Relaxed surfaces of SiB3O6 (Pa-3)

Miller indices refer to the conventional cell with roughly a = 10.2 Å. A slab's termination, or an adsorbate's site, needn't be the most stable one. Unless it was free, the lattice is the bulk crystal's, which may come from another functional.

A (100) slab (24 B, 48 O and 8 Si atoms), relaxed in r2SCAN with the first 28 atoms held:
80
Lattice="10.6533 0 0 0 10.6533 0 0 0 24.1297" pbc="T T F"
B 6.468 2.242 10.025
B 9.512 7.568 10.025
O 5.448 1.362 10.138
O 10.532 6.689 10.138
O 1.927 5.205 10.703
O 3.4 10.532 10.703
O 7.491 2.264 10.947
B 8.412 3.287 10.923
O 8.489 7.591 10.947
B 7.568 8.614 10.923
Si 4.647 0.68 11.385
Si 0.68 6.006 11.385
O 9.291 3.4 11.943
O 6.689 8.727 11.943
O 3.965 1.927 12.187
O 1.362 7.253 12.187
Si 9.974 4.647 12.745
Si 6.006 9.974 12.745
B 3.085 2.04 13.206
O 2.164 3.062 13.183
B 2.242 7.366 13.206
O 3.163 8.389 13.183
O 7.253 0.122 13.427
O 8.727 5.448 13.427
O 0.122 3.965 13.991
O 5.205 9.291 13.991
B 1.142 3.085 14.105
B 4.185 8.412 14.105
O 4.599 4.326 7.093
O 0.727 9.653 7.093
Si 10.464 0.349 7.356
Si 5.516 5.675 7.356
O 2.726 2.849 7.466
O 2.6 8.176 7.466
O 0.75 1.562 7.889
B 3.596 3.842 7.875
O 4.576 6.888 7.889
B 1.731 9.168 7.875
B 1.596 2.568 8.214
B 3.731 7.895 8.214
O 9.236 0.09 8.451
O 6.744 5.416 8.451
O 6.404 3.164 9.022
O 9.576 8.491 9.022
B 7.158 4.306 9.129
O 3.409 4.434 9.103
B 8.822 9.633 9.129
O 1.917 9.761 9.103
O 1.303 3.351 9.317
O 4.024 8.678 9.317
B 2.197 4.315 9.729
B 3.13 9.642 9.729
O 8.254 4.303 9.975
O 7.726 9.63 9.975
O 2.928 1.023 14.155
O 2.399 6.35 14.155
B 7.524 1.012 14.4
B 8.456 6.338 14.4
O 6.629 1.976 14.813
O 9.351 7.302 14.813
O 8.736 0.893 15.027
B 1.831 1.021 15
O 7.244 6.219 15.027
B 3.495 6.347 15
O 1.077 2.163 15.108
O 4.249 7.489 15.108
O 3.91 5.237 15.679
O 1.417 10.564 15.679
B 6.922 2.758 15.916
B 9.058 8.085 15.916
O 6.077 3.765 16.241
O 9.903 9.092 16.241
B 8.922 1.485 16.254
B 7.058 6.812 16.254
O 8.053 2.478 16.664
O 7.927 7.804 16.664
Si 5.137 4.978 16.774
Si 0.189 10.305 16.774
O 9.926 1 17.036
O 6.054 6.327 17.036

A (211) slab (72 B, 144 O and 24 Si atoms), relaxed in r2SCAN with the first 82 atoms held:
240
Lattice="15.0661 0 0 0 18.4521 0 0 0 27.0296" pbc="T T F"
O 12.741 9.622 11.209
O 6.087 3.779 11.441
O 2.325 8.83 11.471
O 1.276 11.195 11.616
O 5.043 15.773 11.566
O 8.343 12.428 11.726
B 3.624 1.262 11.846
O 14.326 12.428 11.849
Si 0.961 9.619 11.895
B 0.635 12.357 11.872
B 9.05 13.564 12.051
O 10.9 17.205 12.073
B 7.39 6.095 12.156
O 1.375 13.466 12.216
O 2.956 2.372 12.313
B 10.664 2.533 12.295
O 10.664 9.814 12.294
B 13.692 13.564 12.298
O 12.039 2.488 12.354
B 12.039 9.769 12.355
O 12.349 13.548 12.448
Si 7.533 8.834 12.45
O 4.644 13.408 12.548
O 3.696 0.127 12.62
B 6.755 3.851 12.643
O 7.932 7.257 12.583
O 14.431 14.673 12.643
B 0.739 14.601 12.665
O 5.212 11.137 12.762
O 7.462 4.987 12.969
Si 4.728 14.984 12.96
O 9.851 13.548 13.139
O 6.085 8.97 13.189
B 4.544 12.246 13.231
O 1.441 15.632 13.185
O 8.582 9.622 13.42
B 2.25 2.3 13.492
O 9.925 2.488 13.455
O 6.656 2.82 13.511
O 0.877 9.482 13.519
B 9.925 9.769 13.455
B 5.283 10.002 13.537
Si 11.3 14.199 13.515
Si 11.3 16.554 13.515
B 12.674 2.533 13.575
O 14.017 2.679 13.61
O 12.674 9.814 13.575
B 2.989 0.056 13.799
O 1.448 3.331 13.84
O 6.092 15.121 13.845
O 12.748 17.205 13.89
O 0.071 7.315 14.061
Si 2.805 15.769 14.07
O 2.321 1.164 14.268
O 14.667 5.044 14.446
B 0.778 8.45 14.387
O 3.837 12.175 14.41
O 8.168 16.08 14.387
B 6.794 16.153 14.364
O 2.89 17.346 14.482
Si 0 3.468 14.579
O 10.25 17.205 14.582
B 10.561 2.533 14.675
O 11.935 2.488 14.736
O 10.56 9.814 14.675
B 11.935 9.769 14.735
O 4.577 9.929 14.716
B 8.907 17.19 14.731
O 6.158 17.288 14.814
B 0.143 6.206 14.874
O 11.699 13.548 14.957
B 13.549 17.19 14.979
Si 6.572 2.683 15.134
B 3.909 11.039 15.184
O 8.273 18.325 15.181
B 6.898 18.396 15.158
O 14.256 18.325 15.303
O 6.257 1.106 15.414
O 2.49 14.981 15.463
O 5.208 3.472 15.558
O 1.446 8.523 15.588
O 9.859 2.679 15.82
O 2.51 7.566 7.027
B 1.317 7.895 7.131
O 0.075 8.193 7.133
O 6.355 15.546 7.2
O 8.355 17.32 7.26
O 6.4 0.211 7.462
Si 7.998 15.707 7.457
B 7.774 0.033 7.563
O 12.902 7.858 7.687
O 4.015 15.262 7.683
B 5.823 1.349 7.936
Si 0.283 15.617 7.857
O 8.548 1.098 8.007
O 4.465 1.465 8
B 5.299 15.636 8.035
B 14.08 8.354 8.065
O 3.146 5.574 8.233
O 12.532 1.013 8.292
O 4.616 7.529 8.31
O 1.725 14.934 8.318
B 7.956 2.247 8.448
O 6.59 2.393 8.393
B 3.297 7.003 8.356
B 11.701 7.719 8.352
O 10.902 8.803 8.566
B 3.007 15.205 8.629
O 13.053 17.191 8.564
B 1.545 0.322 8.73
O 1.064 17.649 8.654
O 14.008 3.186 8.782
O 11.349 6.47 8.778
O 2.042 1.511 8.859
O 11.332 3.296 8.877
B 12.316 18.275 8.922
O 8.663 3.279 8.97
O 8.379 15.547 9.091
Si 3.573 2.118 9.192
Si 12.642 2.362 9.224
O 14.375 8.961 9.23
B 5.15 8.262 9.318
B 9.769 8.65 9.346
O 6.426 8.763 9.271
O 14.421 15.43 9.313
O 5.525 16.081 9.325
Si 3.647 4.53 9.362
O 2.473 7.582 9.43
O 8.891 9.653 9.498
B 13.349 16.223 9.509
B 14.588 4.117 9.573
O 5.21 4.901 9.578
B 10.28 6.332 9.64
Si 10.026 3.58 9.767
O 0.876 4.082 9.803
O 7.466 13.471 9.783
O 9.536 7.437 9.964
B 8.264 14.579 10.012
O 3.334 15.404 9.964
O 11.461 18.197 10.01
O 9.945 5.147 10.19
O 13.852 5.129 10.162
Si 7.41 9.642 10.223
O 6.969 11.207 10.207
B 4.614 15.762 10.286
B 3.044 8.309 10.43
O 4.394 8.565 10.441
O 4.05 1.304 10.55
B 6.022 4.891 10.64
B 7.576 12.363 10.576
B 1.487 4.983 10.659
O 12.555 16.176 10.658
O 2.837 4.946 10.754
Si 14.117 8.825 10.846
B 14.486 6.092 10.907
B 11.622 17.166 10.904
O 6.72 6.031 10.965
O 9.996 2.72 11.139
O 13.813 7.253 11.153
O 8.998 14.644 11.2
O 0.722 5.923 11.313
O 13.633 16.111 15.843
O 7.014 6.427 15.887
O 12.632 9.52 15.863
O 0.872 6.257 16.046
B 10.794 13.592 15.985
O 8.927 5.06 16.135
B 8.359 6.291 16.103
Si 8.497 3.474 16.208
B 6.378 7.594 16.224
B 1.608 7.387 16.318
O 10.097 14.706 16.306
O 9.13 7.417 16.373
O 5.038 7.612 16.366
O 7.142 8.718 16.511
O 3.499 11.016 16.491
B 14.943 18.441 16.489
O 3.139 3.608 16.644
B 4.466 3.949 16.583
B 8.505 8.617 16.598
B 3.029 15.035 16.7
Si 0.036 2.776 16.819
O 0.33 1.192 16.939
O 10.434 12.427 16.888
O 4.304 15.506 16.905
O 9.195 9.728 17.014
O 7.465 12.22 17.041
B 14.4 16.179 17.017
O 2.561 7.353 17.26
O 0.063 17.338 17.265
Si 12.645 9.093 17.414
B 9.257 14.981 17.402
O 13.632 3.06 17.473
O 4.988 4.811 17.528
O 12.903 5.345 17.48
B 6.567 11.525 17.502
O 8.433 16.013 17.514
O 12.17 7.588 17.628
Si 4.042 7.891 17.633
B 2.354 4.023 17.702
Si 10.208 10.748 17.653
O 2.24 14.672 17.746
O 8.232 3.062 17.777
O 1.082 3.581 17.793
B 12.736 4.001 17.783
Si 4.069 10.271 17.835
B 12.015 6.283 17.945
O 14.401 15.199 17.925
O 14.108 9.278 18.027
O 5.64 10.789 18.026
O 11.589 10.129 18.103
B 9.679 12.809 18.142
B 4.663 15.905 18.184
B 4.103 5.478 18.361
O 9.347 14.04 18.437
O 5.932 16.345 18.361
O 11.586 3.622 18.451
O 2.887 4.899 18.632
O 1.152 10.07 18.645
B 14.863 10.279 18.574
O 10.943 5.9 18.729
O 4.433 6.762 18.771
O 9.572 11.656 18.843
O 7.709 18.239 18.821
B 10.699 4.563 18.889
B 2.441 15.332 18.949
B 8.806 3.093 18.995
O 14.303 11.433 19.021
Si 7.459 16.269 19.003
O 3.295 10.925 19.094
B 1.938 11.082 19.166
O 3.709 15.873 19.183
B 8.109 0.851 19.286
O 9.542 4.113 19.477
B 0.03 12.463 19.551
Si 14.783 15.27 19.61
O 1.392 12.202 19.693
O 8.555 1.957 19.803
O 1.401 15.465 19.784
O 14.55 13.616 19.898

A (210) slab (72 B, 144 O and 24 Si atoms), relaxed in r2SCAN with the first 104 atoms held:
240
Lattice="10.6533 0 0 0 23.8216 0 0 0 28.6174" pbc="T T F"
O 1.927 8.31 11.208
O 3.4 20.221 11.208
B 6.468 3.204 11.391
B 9.512 15.115 11.391
O 0.122 4.814 11.57
Si 9.974 6.234 11.623
O 5.205 10.797 11.624
O 5.205 16.725 11.57
Si 6.006 18.145 11.623
O 0.122 22.707 11.624
O 7.491 2.37 11.784
O 8.489 14.28 11.784
O 2.164 0.013 12.07
O 3.163 11.923 12.07
O 5.448 3.496 12.229
Si 0.68 8.058 12.231
O 10.532 15.407 12.229
Si 4.647 19.969 12.231
O 10.532 9.479 12.283
O 5.448 21.39 12.283
B 4.185 11.089 12.462
B 1.142 23 12.462
O 3.965 1.412 12.64
O 8.727 5.983 12.645
O 1.362 13.322 12.64
O 7.253 17.893 12.645
B 3.085 0.449 12.995
B 9.512 9.973 13.019
B 2.242 12.36 12.995
B 6.468 21.884 13.019
Si 4.647 2.686 13.397
O 9.535 11.3 13.386
Si 0.68 14.597 13.397
O 6.445 23.211 13.386
O 8.489 9.159 13.452
O 7.491 21.07 13.452
O 1.362 7.899 13.704
O 4.209 10.586 13.743
O 3.965 19.81 13.704
O 1.118 22.497 13.743
O 3.4 3.655 13.809
O 1.927 15.566 13.809
O 2.264 5.711 13.894
O 3.062 17.622 13.894
B 8.614 5.652 13.95
B 7.366 17.563 13.95
O 7.591 4.818 14.341
B 3.287 4.898 14.327
B 2.242 7.038 14.262
B 8.614 11.777 14.29
O 2.264 11.857 14.276
O 8.389 16.729 14.341
B 2.04 16.809 14.327
B 3.085 18.948 14.262
B 7.366 23.688 14.29
O 3.062 23.768 14.276
B 7.568 9.637 14.356
B 8.412 21.548 14.356
B 3.287 11.023 14.667
O 7.591 10.964 14.723
B 2.04 22.934 14.667
O 8.389 22.875 14.723
O 7.253 1.109 14.809
O 8.727 13.02 14.809
O 9.535 6.089 14.875
O 6.689 8.776 14.913
O 6.445 18 14.875
O 9.291 20.687 14.913
Si 6.006 2.078 15.221
O 4.209 5.375 15.232
O 3.163 7.516 15.166
Si 9.974 13.989 15.221
O 1.118 17.286 15.232
O 2.164 19.427 15.166
B 7.568 4.315 15.623
B 4.185 6.702 15.598
B 8.412 16.226 15.623
B 1.142 18.612 15.598
O 6.689 3.353 15.977
O 3.4 10.692 15.973
O 9.291 15.264 15.977
O 1.927 22.603 15.973
B 9.512 5.586 16.156
B 6.468 17.497 16.156
O 5.205 7.196 16.334
O 0.122 19.107 16.334
O 5.205 1.268 16.389
Si 6.006 8.617 16.387
O 0.122 13.179 16.389
Si 9.974 20.527 16.387
O 8.489 4.752 16.548
O 7.491 16.663 16.548
O 3.163 2.395 16.834
O 2.164 14.305 16.834
O 10.532 5.878 16.993
Si 4.647 10.441 16.995
O 5.448 11.861 17.048
O 5.448 17.789 16.993
Si 0.68 22.351 16.995
O 10.532 23.772 17.048
B 4.185 1.56 17.226
B 1.142 13.471 17.226
O 7.253 8.365 17.409
O 8.727 20.276 17.409
O 5.746 6.431 7.37
O 1.325 9.85 7.378
O 10.234 18.342 7.37
O 4.002 21.761 7.378
O 9.673 8.979 7.594
O 6.307 20.89 7.594
Si 5.261 4.903 7.698
O 3.411 11.101 7.674
Si 0.066 16.813 7.698
O 1.916 23.011 7.674
O 6.566 3.872 7.955
B 6.666 7.204 8.016
B 0.198 9.14 8.015
B 2.37 10.262 8.042
O 9.414 15.783 7.955
B 9.314 19.115 8.016
B 5.128 21.05 8.015
B 2.956 22.173 8.042
O 6.411 8.529 8.325
O 9.569 20.44 8.325
O 7.801 6.605 8.477
O 8.179 18.516 8.477
O 4.197 5.166 8.965
O 1.13 17.077 8.965
B 7.028 3.386 9.137
B 8.952 15.297 9.137
Si 3.887 11.591 9.154
Si 1.44 23.502 9.154
O 0.672 8.631 9.289
B 7.197 9.13 9.279
O 4.655 20.541 9.289
B 8.783 21.041 9.279
O 7.953 2.366 9.375
O 8.027 14.276 9.375
O 2.197 1.033 9.508
O 3.276 3.076 9.503
B 8.504 7.201 9.487
O 2.606 10.007 9.482
O 3.13 12.944 9.508
O 2.05 14.986 9.503
B 7.476 19.112 9.487
O 2.721 21.918 9.482
B 3.245 4.451 9.611
B 2.082 16.362 9.611
O 6.958 10.432 9.661
O 9.022 22.343 9.661
B 2.211 2.338 9.92
B 3.115 14.249 9.92
O 8.127 8.428 9.989
B 1.722 8.958 10.019
O 7.853 20.338 9.989
B 3.604 20.869 10.019
O 9.408 6.425 10.131
O 6.572 18.336 10.131
O 6.445 3.918 10.247
O 9.535 15.829 10.247
O 2.209 5.035 10.334
Si 5.962 11.471 10.334
O 3.118 16.946 10.334
Si 10.018 23.382 10.334
O 1.189 2.903 10.644
O 4.137 14.814 10.644
B 8.223 1.881 10.651
B 7.757 13.792 10.651
O 9.185 0.892 10.791
O 6.795 12.802 10.791
B 1.17 4.283 10.867
B 4.156 16.193 10.867
B 9.483 0.482 17.75
O 1.468 3.873 17.827
B 6.497 12.392 17.75
O 3.858 15.784 17.827
O 9.464 1.861 17.973
B 2.43 2.883 17.966
O 6.516 13.772 17.973
B 2.897 14.794 17.966
Si 0.635 5.204 18.283
O 7.535 11.64 18.283
Si 4.691 17.115 18.283
O 8.445 23.551 18.283
O 4.209 0.846 18.371
O 1.118 12.757 18.371
O 4.081 10.25 18.486
O 1.245 22.16 18.486
B 7.049 7.717 18.599
O 2.8 8.248 18.629
B 8.931 19.627 18.599
O 2.526 20.158 18.629
B 8.442 2.426 18.697
B 7.538 14.337 18.697
B 7.409 0.313 19.007
O 1.631 6.243 18.957
B 8.571 12.224 19.007
O 3.696 18.154 18.957
O 7.377 1.689 19.115
O 8.456 3.731 19.109
O 7.932 6.668 19.135
B 3.177 9.474 19.131
O 8.603 13.599 19.115
O 7.524 15.642 19.109
O 8.048 18.578 19.135
B 2.15 21.385 19.131
O 2.7 2.399 19.243
O 2.627 14.309 19.243
B 1.87 7.545 19.338
O 5.998 8.045 19.329
B 3.457 19.455 19.338
O 9.982 19.955 19.329
B 3.625 1.378 19.481
Si 9.213 5.084 19.463
B 1.702 13.289 19.481
Si 6.767 16.995 19.463
O 9.523 11.509 19.653
O 6.457 23.42 19.653
O 2.475 10.07 20.14
O 2.852 21.981 20.14
O 1.085 8.146 20.293
O 4.242 20.057 20.293
B 7.697 6.413 20.575
B 5.525 7.536 20.602
B 1.339 9.471 20.601
B 8.283 18.324 20.575
B 10.455 19.446 20.602
B 3.987 21.382 20.601
O 4.087 0.892 20.662
O 1.239 12.803 20.662
O 8.738 5.575 20.944
Si 10.587 11.773 20.92
O 7.242 17.485 20.944
Si 5.393 23.683 20.92
O 4.346 7.696 21.024
O 0.98 19.607 21.024
O 6.651 6.825 21.24
O 0.42 10.244 21.248
O 9.329 18.736 21.24
O 4.907 22.154 21.248
